Relaxed point defects in NaSiSe2 (P2/c)

Each is one defect in a periodic cell, named by the atoms that it adds and removes. Nearby atoms may have rearranged, and its site needn't be the most stable one. Unless it was free, the lattice is the bulk crystal's, which may come from another functional.

One Si vacancy (Na16Se32Si15, charge +2), loosely relaxed in r2SCAN+rVV10:
63
Lattice="8.9544 -7.9511 -0.0135 -8.9544 -7.9511 0.0135 6.3134 0 -11.386" pbc="T T T"
Se 4.108 -10.024 -11.379
Se -0.408 -9.717 -11.36
Se 12.968 -6.147 -11.361
Na 1.793 -11.81 -11.307
Se 8.434 -10.13 -11.299
Se 4.202 -1.884 -11.259
Si 7.273 -8.198 -10.903
Si -1.547 -7.733 -10.835
Si 3.734 -6.21 -9.191
Si 3.708 -14.172 -9.038
Se 2.766 -4.26 -8.808
Se 7.03 -4.468 -8.663
Se 2.581 -12.287 -8.614
Na 4.626 -10.17 -8.559
Se 7.019 -8.248 -8.596
Se 2.441 -8.087 -8.579
Na 0.291 -5.771 -8.583
Se 11.492 -8.185 -8.484
Se -1.828 -8.015 -8.518
Na 4.938 -2.217 -8.541
Na 9.322 -6.207 -8.407
Se 6.756 -12.142 -8.3
Si 5.819 -6.279 -8.179
Si 5.782 -14.124 -7.968
Si 2.198 -7.768 -6.282
Si 11.121 -7.889 -6.18
Na -1.083 -11.747 -5.95
Se 5.507 -6.191 -5.882
Na 3.149 -12.104 -5.731
Se 9.84 -9.786 -5.686
Se 1.143 -9.739 -5.665
Se 1.164 -5.937 -5.719
Na 3.228 -3.935 -5.715
Se 5.393 -2.049 -5.739
Se 1.039 -14.043 -5.561
Se -3.531 -6.219 -5.644
Na -1.223 -4.237 -5.638
Se 4.319 -8.204 -5.368
Si -4.697 -8.198 -5.14
Si 0.533 -9.76 -3.386
Si 0.5 -1.712 -3.377
Se -0.461 -11.72 -3.127
Se -0.745 -3.523 -2.97
Se 3.866 -11.288 -2.935
Na -2.937 -10.221 -2.875
Se -0.804 -7.901 -2.908
Na 1.226 -5.629 -2.931
Na 1.796 -13.669 -2.837
Se -5.01 -7.923 -2.829
Se 8.321 -7.681 -2.791
Na 6.022 -9.478 -2.659
Se 3.525 -3.786 -2.658
Si 2.572 -1.801 -2.297
Si 2.506 -9.697 -2.158
Se 3.384 -7.505 -2.208
Si -1.113 -8.234 -0.618
Si 7.955 -8.029 -0.481
Se 2.359 -6.48 -0.205
Na -4.265 -4.078 -0.232
Se -2.158 -6.225 -0.101
Na -0.036 -3.878 -0.107
Se 2.198 -13.864 -0.036
Na -0.123 -12.083 -0.03

One Si vacancy (Na16Se32Si15, charge -2), relaxed in r2SCAN+rVV10:
63
Lattice="8.9544 -7.9511 -0.0135 -8.9544 -7.9511 0.0135 6.3134 0 -11.386" pbc="T T T"
Se 4.178 -9.915 -11.363
Se 4.073 -6.142 -11.379
Se 4.145 -1.993 -11.359
Se 4.262 -14.149 -11.069
Si 7.342 -7.784 -10.879
Si -1.493 -7.984 -10.745
Si 3.677 -6.152 -9.066
Se 2.594 -4.259 -8.671
Se 2.692 -12.102 -8.572
Se -1.7 -8.409 -8.595
Se 7.023 -8.088 -8.574
Na 9.362 -5.914 -8.551
Na 4.809 -2.051 -8.567
Si 4.321 -13.693 -8.458
Se 6.323 -12.485 -8.537
Na 4.723 -10.091 -8.548
Se 2.438 -8.069 -8.535
Na -0.062 -6.04 -8.518
Se 11.751 -7.792 -8.424
Se 6.842 -4.275 -8.435
Si 5.769 -6.165 -8.02
Si 2.093 -7.758 -6.236
Si 11.034 -7.794 -6.22
Se 5.032 -14.055 -5.975
Se 9.767 -9.735 -5.79
Na -1.631 -4.297 -5.755
Na 3.032 -11.896 -5.667
Na -1.333 -11.8 -5.742
Se 5.262 -9.891 -5.741
Se 0.885 -9.69 -5.677
Se 5.397 -6.131 -5.712
Se 0.999 -5.936 -5.669
Na 3.142 -3.897 -5.744
Se 5.287 -1.91 -5.737
Se 9.854 -6.01 -5.618
Si 4.176 -8.066 -5.199
Si -4.817 -8.046 -5.16
Si 0.544 -1.783 -3.451
Si 0.539 -9.691 -3.376
Se -0.555 -3.696 -3.085
Se -0.516 -11.608 -3
Na -2.918 -9.946 -2.874
Se 3.84 -7.766 -2.881
Na 1.56 -5.732 -2.876
Na 1.599 -13.767 -2.822
Na 6.086 -9.891 -2.837
Se -5.083 -7.852 -2.84
Se -0.714 -7.774 -2.831
Se 8.296 -7.823 -2.767
Se 3.729 -3.775 -2.813
Se 3.678 -11.596 -2.723
Si 2.644 -1.859 -2.397
Si 2.613 -9.692 -2.309
Si -1.053 -8.092 -0.521
Si 7.994 -8.116 -0.399
Se -6.622 -9.888 -0.118
Se 2.109 -5.96 -0.071
Na 0.01 -12.038 -0.008
Se 2.246 -9.721 -0.007
Se -6.759 -6.106 -0.028
Na 4.652 -4.216 -0.04
Na -4.549 -4.083 0.007
Na -0.014 -3.905 -0.032

One Si vacancy (Na16Se32Si15, charge -4), loosely relaxed in r2SCAN+rVV10:
63
Lattice="8.9544 -7.9511 -0.0135 -8.9544 -7.9511 0.0135 6.3134 0 -11.386" pbc="T T T"
Se 4.2 -9.895 -11.374
Se 8.582 -9.69 -11.387
Se 4.104 -6.136 -11.354
Na 6.487 -11.976 -11.297
Na 6.284 -3.852 -11.253
Se 4.203 -1.854 -11.266
Si -1.397 -7.963 -10.764
Si 7.35 -7.766 -10.839
Si 3.679 -6.123 -9.046
Se 2.597 -4.233 -8.715
Se 2.856 -12.169 -8.637
Se -1.435 -8.374 -8.6
Se 6.971 -8.08 -8.554
Si 4.73 -13.686 -8.544
Na 4.727 -10.088 -8.545
Se 10.889 -8.378 -8.484
Se 2.486 -8.074 -8.526
Na 0.009 -5.869 -8.547
Na 9.456 -5.869 -8.533
Na 4.726 -1.032 -8.539
Se 6.604 -12.173 -8.441
Se 6.866 -4.237 -8.371
Si 5.783 -6.125 -8.038
Si 10.864 -7.961 -6.321
Si 2.116 -7.763 -6.239
Na 2.98 -11.976 -5.778
Na 3.186 -3.847 -5.829
Se 5.264 -1.851 -5.817
Se 5.268 -9.891 -5.715
Se 0.881 -9.684 -5.695
Se 5.363 -6.134 -5.728
Se 1.062 -5.924 -5.659
Na -1.582 -4.433 -5.663
Na 7.623 -4.009 -5.68
Se 9.713 -9.927 -5.626
Se 9.792 -6.096 -5.629
Se 5.005 -13.99 -5.505
Si 4.177 -8.079 -5.18
Si -4.931 -8.027 -5.213
Si 0.548 -9.67 -3.394
Si 0.524 -2.011 -3.347
Se -0.502 -11.569 -2.971
Na -2.941 -9.906 -2.912
Se -5.233 -7.988 -2.87
Se 3.848 -7.764 -2.861
Se -0.651 -3.862 -2.883
Na 1.577 -13.799 -2.847
Na 6.096 -9.903 -2.793
Se 8.387 -7.985 -2.82
Se -0.694 -7.76 -2.833
Na 1.579 -5.738 -2.845
Se 3.803 -3.865 -2.812
Se 3.653 -11.572 -2.736
Si 2.603 -9.674 -2.303
Si 2.629 -2.012 -2.349
Si -1.022 -8.082 -0.516
Si 8.085 -8.029 -0.481
Se -1.85 -13.991 -0.174
Se -6.561 -9.935 -0.07
Se -6.639 -6.098 -0.065
Se 2.096 -5.93 -0.033
Na 4.739 -4.429 -0.032
Na -4.459 -4.007 -0.032

One Si vacancy (Na16Se32Si15, charge +1, atomic moments summing to 0.6 μB), relaxed in r2SCAN+rVV10:
63
Lattice="8.9544 -7.9511 -0.0135 -8.9544 -7.9511 0.0135 6.3134 0 -11.386" pbc="T T T"
Se 4.115 -9.988 -11.377
Se -0.391 -9.723 -11.359
Se 13.004 -6.155 -11.36
Na 1.784 -11.887 -11.322
Se 8.44 -9.99 -11.338
Se 4.237 -1.933 -11.27
Si 7.309 -8.018 -10.896
Si -1.548 -7.745 -10.837
Si 3.7 -6.19 -9.214
Si 3.709 -14.164 -9.043
Se 2.725 -4.245 -8.783
Se 2.355 -8.058 -8.669
Se 2.602 -12.272 -8.614
Na 4.626 -10.111 -8.555
Se 6.982 -8.214 -8.588
Na 0.275 -5.777 -8.564
Se 11.463 -8.162 -8.499
Se -1.848 -8.021 -8.517
Na 9.258 -6.141 -8.494
Se 6.926 -4.372 -8.524
Na 4.878 -2.189 -8.532
Se 6.755 -12.143 -8.271
Si 5.786 -6.251 -8.176
Si 5.773 -14.124 -7.96
Si 2.194 -7.826 -6.353
Si 11.098 -7.886 -6.192
Na -1.11 -11.779 -5.863
Se 5.442 -6.267 -5.899
Na 3.129 -12.111 -5.703
Se 1.118 -9.773 -5.7
Se 9.846 -9.802 -5.685
Se 1.201 -6.006 -5.673
Na 3.219 -3.971 -5.706
Se 5.363 -2.042 -5.735
Se 1.011 -14.045 -5.586
Se 4.339 -8.356 -5.591
Se -3.548 -6.217 -5.639
Na -1.186 -4.315 -5.611
Si -4.723 -8.19 -5.14
Si 0.602 -9.742 -3.379
Si 0.521 -1.752 -3.368
Se -0.44 -11.684 -3.09
Se -0.661 -3.597 -2.963
Se 3.835 -11.424 -2.901
Na -2.905 -10.151 -2.854
Se -0.758 -7.887 -2.898
Na 1.752 -13.673 -2.835
Se -5.036 -7.893 -2.835
Se 8.313 -7.733 -2.794
Na 1.42 -5.763 -2.847
Na 6.001 -9.581 -2.686
Se 3.589 -3.761 -2.674
Se 3.657 -7.65 -2.38
Si 2.596 -1.806 -2.296
Si 2.619 -9.652 -2.218
Si -1.081 -8.194 -0.593
Si 7.959 -8.062 -0.483
Na -4.35 -3.98 -0.164
Se -2.229 -6.209 -0.124
Na 0.008 -3.975 -0.069
Se 2.173 -13.861 -0.027
Na -0.094 -12.001 -0.019
Se 2.182 -6.204 -0.046

One Si vacancy (Na16Se32Si15, charge -1, atomic moments summing to 0.6 μB), relaxed in r2SCAN+rVV10:
63
Lattice="8.9544 -7.9511 -0.0135 -8.9544 -7.9511 0.0135 6.3134 0 -11.386" pbc="T T T"
Se 8.453 -13.969 -11.374
Se 4.159 -9.884 -11.351
Se 4.068 -6.125 -11.38
Na 1.809 -4.011 -11.373
Se 4.177 -2.007 -11.34
Se 13.135 -6.207 -11.107
Si 7.355 -7.776 -10.889
Si -1.536 -7.928 -10.752
Si 3.694 -6.16 -9.071
Se 6.313 -12.758 -8.662
Se 2.605 -4.27 -8.661
Se 2.743 -12.103 -8.561
Na 4.815 -10.113 -8.581
Se -1.694 -8.366 -8.581
Se 7.059 -8.08 -8.581
Na 9.349 -5.898 -8.568
Si 4.219 -13.817 -8.468
Se 2.471 -8.094 -8.531
Na 0.12 -6.093 -8.492
Na 4.821 -2.098 -8.544
Se 11.72 -7.854 -8.427
Se 6.851 -4.274 -8.433
Si 5.784 -6.172 -8.025
Si 2.112 -7.782 -6.232
Si 11.009 -7.796 -6.206
Se 4.979 -14.023 -5.991
Se 5.29 -9.937 -5.754
Se 9.752 -9.731 -5.784
Na -1.351 -11.846 -5.73
Se 0.865 -9.692 -5.699
Se 5.405 -6.156 -5.72
Se 1.031 -5.95 -5.653
Na -1.595 -4.363 -5.748
Na 3.142 -3.899 -5.732
Se 5.281 -1.88 -5.708
Na 3.004 -11.866 -5.643
Se 9.843 -5.999 -5.64
Si 4.202 -8.101 -5.215
Si -4.838 -8.024 -5.149
Si 0.538 -9.681 -3.393
Si 0.534 -1.767 -3.447
Se -0.542 -3.686 -3.073
Se -0.531 -11.593 -3.014
Se 3.866 -7.79 -2.899
Na 1.586 -5.716 -2.864
Na 1.571 -13.735 -2.825
Na -2.909 -9.904 -2.843
Na 6.083 -9.916 -2.833
Se -5.095 -7.796 -2.829
Se -0.704 -7.764 -2.825
Se 8.284 -7.808 -2.753
Se 3.72 -3.703 -2.768
Se 3.665 -11.608 -2.716
Si 2.624 -1.793 -2.378
Si 2.609 -9.695 -2.317
Si -1.05 -8.07 -0.517
Si 7.945 -8.096 -0.405
Na -0.077 -11.975 -0.104
Se -6.634 -9.817 -0.086
Se 2.137 -5.957 -0.075
Se 2.233 -9.727 -0.014
Na 4.648 -4.213 -0.034
Na 0.017 -3.925 -0.036

One Si vacancy (Na16Se32Si15, charge -3, atomic moments summing to 0.6 μB), loosely relaxed in r2SCAN+rVV10:
63
Lattice="8.9544 -7.9511 -0.0135 -8.9544 -7.9511 0.0135 6.3134 0 -11.386" pbc="T T T"
Na 6.44 -11.972 -11.353
Se 4.19 -9.898 -11.363
Se 4.075 -6.121 -11.38
Na 6.294 -3.863 -11.338
Se 4.154 -1.915 -11.34
Se 4.407 -14.068 -11.212
Si 7.35 -7.76 -10.864
Si -1.465 -7.946 -10.778
Si 3.672 -6.134 -9.07
Se 2.601 -4.237 -8.685
Se 2.861 -12.184 -8.622
Se -1.739 -8.267 -8.614
Se 6.997 -8.056 -8.567
Si 4.729 -13.575 -8.544
Se 6.593 -12.181 -8.472
Na 4.723 -10.036 -8.541
Se 11.15 -8.261 -8.506
Se 2.437 -8.06 -8.53
Na -0.002 -5.943 -8.544
Na 9.437 -5.916 -8.546
Na 4.701 -1.818 -8.545
Se 6.827 -4.23 -8.407
Si 5.762 -6.131 -8.028
Si 10.899 -7.94 -6.34
Si 2.085 -7.765 -6.232
Se 5.051 -14.069 -5.901
Se 5.27 -1.921 -5.759
Na 3.011 -11.984 -5.737
Se 5.247 -9.9 -5.725
Se 9.698 -9.872 -5.657
Se 0.86 -9.696 -5.696
Se 5.364 -6.127 -5.717
Se 1.018 -5.933 -5.656
Na -1.585 -4.313 -5.67
Na 7.622 -3.983 -5.709
Na 3.134 -3.879 -5.749
Se 9.821 -6.088 -5.641
Si -4.912 -8.067 -5.274
Si 4.165 -8.075 -5.197
Si 0.525 -9.681 -3.393
Si 0.503 -1.91 -3.363
Se -0.532 -11.586 -2.978
Na -2.953 -9.898 -2.888
Se -5.181 -7.89 -2.923
Se 3.832 -7.766 -2.881
Na 1.565 -5.729 -2.854
Se -0.62 -3.801 -2.928
Na 1.549 -13.791 -2.847
Na 6.065 -9.914 -2.816
Se 8.3 -7.901 -2.806
Se -0.709 -7.76 -2.827
Se 3.742 -3.792 -2.782
Se 3.643 -11.594 -2.729
Si 2.618 -1.899 -2.351
Si 2.592 -9.685 -2.317
Si -1.043 -8.074 -0.511
Si 8.033 -8.072 -0.456
Se -6.569 -9.875 -0.056
Se -6.696 -6.09 -0.066
Na 4.727 -4.392 -0.052
Na 4.444 -11.944 -0.008
Se 2.264 -9.688 -0.013
Se 2.099 -5.922 -0.049

One Se vacancy (Na16Se31Si16, charge +2), relaxed in r2SCAN+rVV10:
63
Lattice="8.9544 -7.9511 -0.0135 -8.9544 -7.9511 0.0135 6.3134 0 -11.386" pbc="T T T"
Na 6.329 -11.931 -11.364
Se -0.378 -9.719 -11.366
Se 4.106 -6.165 -11.38
Se 13.036 -6.122 -11.364
Se 8.444 -5.986 -11.342
Na 6.313 -3.923 -11.307
Se 4.169 -1.924 -11.276
Si -1.565 -7.758 -10.859
Si 7.367 -7.849 -10.917
Si 3.715 -14.121 -9.05
Si 3.692 -6.212 -9.094
Se 2.401 -8.198 -8.693
Na 0.246 -5.871 -8.709
Se 2.626 -4.308 -8.692
Se 2.645 -12.199 -8.648
Na 4.777 -10.199 -8.627
Se 7.013 -8.199 -8.608
Se 11.423 -8.09 -8.508
Se -1.866 -8.024 -8.528
Na 9.224 -5.968 -8.503
Na 4.788 -2.161 -8.526
Se 6.798 -4.354 -8.335
Se 6.87 -12.162 -8.249
Si 5.781 -14.099 -7.965
Si 5.773 -6.292 -8.034
Si 2.074 -8.178 -6.439
Si 11.046 -7.825 -6.202
Na 2.981 -12.069 -5.765
Se 0.675 -9.834 -5.792
Se -3.545 -9.818 -5.743
Se 9.813 -9.76 -5.692
Se 5.676 -6.624 -5.683
Se -3.605 -6.109 -5.654
Na 3.248 -3.68 -5.73
Se 9.867 -6.054 -5.626
Na -1.134 -4.355 -5.564
Na 7.42 -4.141 -5.581
Se 1.647 -6.111 -5.507
Si -4.765 -8.084 -5.135
Si 3.647 -7.384 -5.03
Si 0.491 -9.698 -3.436
Si 0.527 -1.737 -3.366
Se -0.494 -11.623 -2.973
Se 3.794 -11.441 -3.005
Na 1.664 -13.662 -2.873
Se -0.745 -7.787 -2.881
Se -0.601 -3.618 -2.937
Na -2.931 -9.98 -2.837
Se -5.075 -7.81 -2.828
Se 3.824 -7.674 -2.779
Se 8.278 -7.749 -2.789
Na 6.096 -9.746 -2.732
Se 3.631 -3.69 -2.745
Na 1.442 -5.658 -2.644
Si 2.59 -9.663 -2.414
Si 2.602 -1.758 -2.304
Si -1.036 -8.121 -0.555
Si 7.929 -8.068 -0.479
Na -4.398 -4.023 -0.172
Se 2.152 -13.877 -0.089
Se 2.274 -9.778 -0.113
Se -2.136 -9.936 0.004
Na 4.469 -3.997 -0.017

One Se vacancy (Na16Se31Si16, charge -2), loosely relaxed in r2SCAN+rVV10:
63
Lattice="8.9544 -7.9511 -0.0135 -8.9544 -7.9511 0.0135 6.3134 0 -11.386" pbc="T T T"
Na 1.834 -11.863 -11.378
Se 8.557 -9.773 -11.374
Se 4.069 -6.188 -11.352
Se 8.341 -13.957 -11.348
Se 4.187 -9.94 -11.328
Se 8.431 -1.924 -11.325
Na 6.19 -12.069 -11.243
Si 7.354 -7.823 -10.859
Si -1.661 -7.892 -10.841
Si 3.644 -14.296 -9.213
Si 3.664 -6.212 -9.048
Se 2.664 -12.315 -8.74
Se 2.555 -4.327 -8.665
Se -1.984 -8.312 -8.603
Se 6.976 -8.127 -8.558
Se 11.17 -8.099 -8.616
Na 4.71 -10.248 -8.535
Se 2.432 -8.13 -8.492
Na 0.08 -6.051 -8.462
Na 9.184 -5.918 -8.469
Na 4.577 -2.153 -8.538
Se 6.749 -4.292 -8.431
Se 6.562 -12.525 -8.139
Si 5.737 -6.206 -7.976
Si 5.513 -14.542 -7.839
Si 11.368 -7.582 -6.263
Si 2.151 -7.778 -6.182
Na 7.885 -11.585 -5.877
Na -1.425 -11.508 -5.778
Se 5.292 -9.932 -5.754
Se -3.606 -9.592 -5.819
Na 3.244 -12.037 -5.706
Se 10.178 -9.611 -5.651
Se 5.48 -6.178 -5.659
Se 1.025 -13.874 -5.648
Se 0.991 -9.734 -5.641
Si -4.214 -7.329 -5.589
Se 1.09 -5.947 -5.61
Na 3.318 -3.795 -5.6
Si 4.229 -8.094 -5.161
Si 0.683 -1.773 -3.371
Si 0.539 -9.728 -3.344
Se -0.469 -3.68 -3.099
Se -0.576 -11.605 -3.003
Na -3.016 -9.766 -2.976
Na 6.098 -10.018 -2.885
Se 8.263 -7.857 -2.883
Na 1.625 -13.821 -2.841
Se -0.666 -7.776 -2.803
Se 3.883 -7.831 -2.847
Na 1.649 -5.71 -2.829
Se 3.677 -11.658 -2.718
Se -5.145 -7.834 -2.714
Se 3.729 -3.682 -2.68
Si 2.619 -9.752 -2.295
Si 2.697 -1.713 -2.221
Si 7.879 -8.152 -0.589
Si -1.034 -8.124 -0.506
Se 6.603 -6.24 -0.169
Se 2.131 -5.999 -0.027
Na -4.529 -4.148 -0.018
Na -0.051 -3.991 -0.044
Se -2.197 -2.026 -0.004

One Se vacancy (Na16Se31Si16, charge -4), loosely relaxed in r2SCAN+rVV10:
63
Lattice="8.9544 -7.9511 -0.0135 -8.9544 -7.9511 0.0135 6.3134 0 -11.386" pbc="T T T"
Se 4.28 -9.89 -11.36
Na 6.466 -3.873 -11.37
Se 8.464 -13.836 -11.34
Na 1.893 -11.905 -11.313
Na 6.438 -11.777 -11.347
Se 8.77 -9.699 -11.28
Se 4.274 -1.918 -11.347
Se -0.25 -9.614 -11.136
Si 7.441 -7.813 -10.828
Si -1.565 -7.725 -10.715
Si 3.703 -6.207 -9.214
Si 3.668 -14.152 -9.129
Se 2.652 -4.257 -8.84
Se 2.643 -12.204 -8.676
Se 2.572 -8.007 -8.664
Se 11.509 -8.014 -8.624
Se 7.014 -8.073 -8.539
Na 4.647 -2.119 -8.508
Na 4.62 -10.033 -8.397
Se -1.944 -7.99 -8.427
Na 9.325 -6.083 -8.418
Na 0.407 -6.045 -8.412
Se 6.863 -4.291 -8.358
Se 6.773 -12.155 -8.193
Si 5.65 -14.071 -7.965
Si 5.688 -6.16 -8.046
Se 0.699 -10.068 -6.815
Se 9.702 -10.121 -6.749
Na 2.9 -4.115 -5.905
Na 2.671 -12.046 -5.788
Se 5.057 -6.338 -5.825
Se 5.021 -14.204 -5.704
Na -1.268 -11.823 -5.684
Se 5.116 -2.069 -5.701
Se 0.847 -6.3 -5.577
Na -1.034 -4.16 -5.615
Si 1.582 -8.468 -5.517
Si 10.444 -8.484 -5.453
Se 9.693 -6.343 -5.545
Si 4.004 -8.525 -5.415
Si -5.091 -8.267 -5.146
Si 0.784 -9.363 -3.43
Si 0.751 -1.402 -3.321
Se -0.248 -11.351 -3.107
Se 4.055 -7.795 -2.976
Se -0.32 -3.372 -3.044
Se 3.763 -11.477 -2.854
Na -2.795 -9.89 -2.884
Na 1.678 -5.701 -2.881
Na 1.677 -13.616 -2.827
Na 6.187 -9.769 -2.842
Se -4.958 -7.757 -2.779
Se -0.65 -7.633 -2.751
Se 8.319 -7.572 -2.68
Se 3.684 -3.561 -2.573
Si 2.745 -9.542 -2.221
Si 2.688 -1.615 -2.078
Si -0.944 -8.052 -0.515
Si 7.976 -8 -0.446
Na -4.376 -4.13 -0.166
Se -2.022 -6.037 -0.106
Se -2.078 -13.946 -0.021
Se 2.216 -5.981 -0.036

One Se vacancy (Na16Se31Si16, charge +1, atomic moments summing to 0.5 μB), relaxed in r2SCAN+rVV10:
63
Lattice="8.9544 -7.9511 -0.0135 -8.9544 -7.9511 0.0135 6.3134 0 -11.386" pbc="T T T"
Na 6.323 -11.891 -11.368
Se 4.168 -9.928 -11.358
Se -0.388 -9.709 -11.369
Se 13.025 -6.122 -11.366
Se 4.176 -6.19 -11.329
Na 6.314 -3.956 -11.294
Se 4.2 -1.915 -11.254
Si 7.435 -7.862 -11.013
Si -1.557 -7.746 -10.838
Si 3.695 -14.13 -9.055
Si 3.778 -6.258 -9.026
Se 2.633 -12.205 -8.66
Se 7.129 -8.258 -8.74
Se 2.736 -4.327 -8.68
Na 4.719 -10.12 -8.591
Na 9.242 -5.964 -8.551
Na 0.249 -5.816 -8.58
Se 2.447 -8.121 -8.514
Se 11.4 -8.102 -8.52
Se -1.874 -8.034 -8.522
Na 4.793 -2.196 -8.498
Se 6.766 -12.147 -8.299
Se 6.837 -4.402 -8.272
Si 5.761 -14.121 -7.98
Si 5.9 -6.397 -8.016
Si 1.999 -7.745 -6.253
Si 11.022 -7.827 -6.212
Na 3.032 -12.034 -5.774
Se 0.929 -9.743 -5.755
Se 6.026 -7.203 -5.799
Se 9.74 -9.727 -5.7
Se -3.617 -6.191 -5.672
Se 0.798 -5.978 -5.681
Na 2.954 -3.881 -5.691
Se 5.266 -2.014 -5.734
Se 0.961 -13.967 -5.617
Na -1.387 -4.156 -5.58
Na 7.371 -4.327 -5.505
Si -4.803 -8.153 -5.153
Si 3.866 -7.093 -5.035
Si 0.548 -9.692 -3.456
Si 0.508 -1.727 -3.367
Se -0.448 -11.617 -2.977
Se 3.853 -11.458 -3.008
Na 1.7 -13.638 -2.854
Se -0.739 -7.81 -2.883
Se -0.637 -3.586 -2.93
Na -2.903 -9.978 -2.84
Se -5.087 -7.819 -2.846
Se 8.299 -7.724 -2.766
Se 3.853 -7.644 -2.797
Na 1.445 -5.673 -2.837
Na 6.083 -9.688 -2.693
Se 3.62 -3.684 -2.728
Si 2.653 -9.65 -2.456
Si 2.588 -1.759 -2.307
Si -1.001 -8.146 -0.569
Si 7.942 -8.051 -0.463
Se 2.381 -9.766 -0.155
Na -4.348 -4.085 -0.153
Se 2.121 -5.953 -0.055
Se 2.16 -13.857 -0.039
Na 4.463 -3.988 -0.019

One Se vacancy (Na16Se31Si16, charge -1, atomic moments summing to 0.5 μB), loosely relaxed in r2SCAN+rVV10:
63
Lattice="8.9544 -7.9511 -0.0135 -8.9544 -7.9511 0.0135 6.3134 0 -11.386" pbc="T T T"
Se 8.569 -9.762 -11.37
Se 8.349 -13.911 -11.342
Na 6.211 -12.006 -11.269
Se 4.183 -9.921 -11.325
Se 4.084 -6.172 -11.344
Si 7.37 -7.809 -10.859
Si -1.641 -7.853 -10.841
Si 3.641 -14.278 -9.127
Si 3.665 -6.212 -9.045
Se 2.665 -12.294 -8.71
Se 2.55 -4.328 -8.659
Se -1.985 -8.322 -8.593
Se 7.006 -8.121 -8.556
Se 11.165 -8.113 -8.626
Na 4.588 -2.216 -8.582
Na 4.734 -10.22 -8.532
Se 2.433 -8.132 -8.488
Na 9.181 -5.903 -8.5
Na 0.103 -6.046 -8.447
Se 6.767 -4.29 -8.439
Se 6.553 -12.57 -8.043
Si 5.749 -6.207 -7.992
Si 5.526 -14.571 -7.762
Si 11.212 -7.676 -6.293
Si 2.147 -7.776 -6.179
Na -1.35 -11.663 -5.769
Na 7.858 -11.6 -5.81
Se -3.614 -9.773 -5.833
Na 3.109 -11.903 -5.707
Se 5.288 -9.94 -5.747
Se 0.944 -9.714 -5.655
Se 10.086 -9.664 -5.672
Se 5.471 -6.182 -5.676
Se 1.016 -13.898 -5.636
Si -4.399 -7.661 -5.634
Se 1.07 -5.956 -5.593
Na 3.255 -3.899 -5.645
Si 4.229 -8.097 -5.159
Si 0.546 -9.711 -3.351
Si 0.651 -1.731 -3.372
Se -0.562 -11.596 -2.996
Se -5.088 -7.734 -2.951
Se -0.442 -3.653 -3.044
Na 6.092 -10.014 -2.872
Na -2.95 -9.79 -2.943
Se 8.253 -7.819 -2.862
Na 1.594 -13.757 -2.819
Se -0.665 -7.77 -2.797
Se 3.892 -7.826 -2.845
Na 1.661 -5.708 -2.819
Se 3.672 -11.651 -2.723
Se 3.738 -3.616 -2.713
Si 2.623 -9.738 -2.292
Si 2.721 -1.642 -2.326
Si 7.893 -8.141 -0.562
Si -1.024 -8.107 -0.498
Se 6.659 -6.219 -0.063
Na -4.473 -11.878 0.004
Se -6.707 -9.745 0
Se 2.153 -5.988 -0.03
Na -4.516 -4.134 -0.014
Na 0.021 -3.951 -0.041
Se -2.176 -2.018 -0.002

One Se vacancy (Na16Se31Si16, charge -3, atomic moments summing to 0.4 μB), loosely relaxed in r2SCAN+rVV10:
63
Lattice="8.9544 -7.9511 -0.0135 -8.9544 -7.9511 0.0135 6.3134 0 -11.386" pbc="T T T"
Na 6.469 -3.862 -11.37
Se 8.481 -13.837 -11.349
Na 1.89 -11.923 -11.336
Na 6.44 -11.809 -11.333
Se 8.786 -9.7 -11.301
Se 4.275 -1.918 -11.327
Se -0.244 -9.616 -11.143
Si 7.443 -7.819 -10.842
Si -1.557 -7.723 -10.724
Si 3.721 -6.214 -9.2
Si 3.669 -14.149 -9.131
Se 2.667 -4.275 -8.816
Se 2.644 -12.195 -8.684
Se 2.628 -8.028 -8.619
Se 11.507 -8.007 -8.623
Na 4.647 -10.068 -8.539
Se 7.035 -8.091 -8.549
Na 4.64 -2.101 -8.506
Se -1.945 -7.977 -8.435
Na 0.41 -6.051 -8.445
Na 9.339 -6.092 -8.42
Se 6.895 -4.294 -8.348
Se 6.781 -12.147 -8.191
Si 5.732 -6.168 -8.085
Si 5.649 -14.062 -7.964
Se 0.667 -10.087 -6.846
Se 9.723 -10.14 -6.752
Na 2.954 -4.048 -5.876
Na 2.617 -12.14 -5.802
Se 5.169 -6.338 -5.812
Se 5.012 -14.193 -5.704
Se 5.16 -2.049 -5.712
Na -1.278 -11.88 -5.649
Se 0.909 -6.32 -5.59
Na -1.022 -4.168 -5.627
Si 1.422 -8.524 -5.502
Si 10.449 -8.499 -5.451
Se 9.663 -6.368 -5.545
Si 3.85 -8.253 -5.314
Si -5.08 -8.269 -5.143
Si 0.744 -9.385 -3.383
Si 0.745 -1.41 -3.321
Se -0.251 -11.376 -3.086
Se -0.339 -3.378 -3.051
Se 3.788 -11.429 -2.916
Na -2.811 -9.894 -2.892
Se 4.031 -7.735 -2.943
Na 1.693 -13.631 -2.833
Na 6.212 -9.761 -2.762
Se -4.954 -7.757 -2.779
Na 1.618 -5.651 -2.847
Se -0.665 -7.635 -2.75
Se 8.314 -7.58 -2.677
Se 3.672 -3.566 -2.599
Si 2.736 -9.543 -2.228
Si 2.687 -1.615 -2.086
Si -0.954 -8.058 -0.508
Si 7.977 -7.999 -0.44
Na -4.367 -4.123 -0.173
Se -2.025 -6.046 -0.091
Se -2.079 -13.946 -0.023
Se -2.039 -9.906 -0.014
Se 2.21 -5.983 -0.035
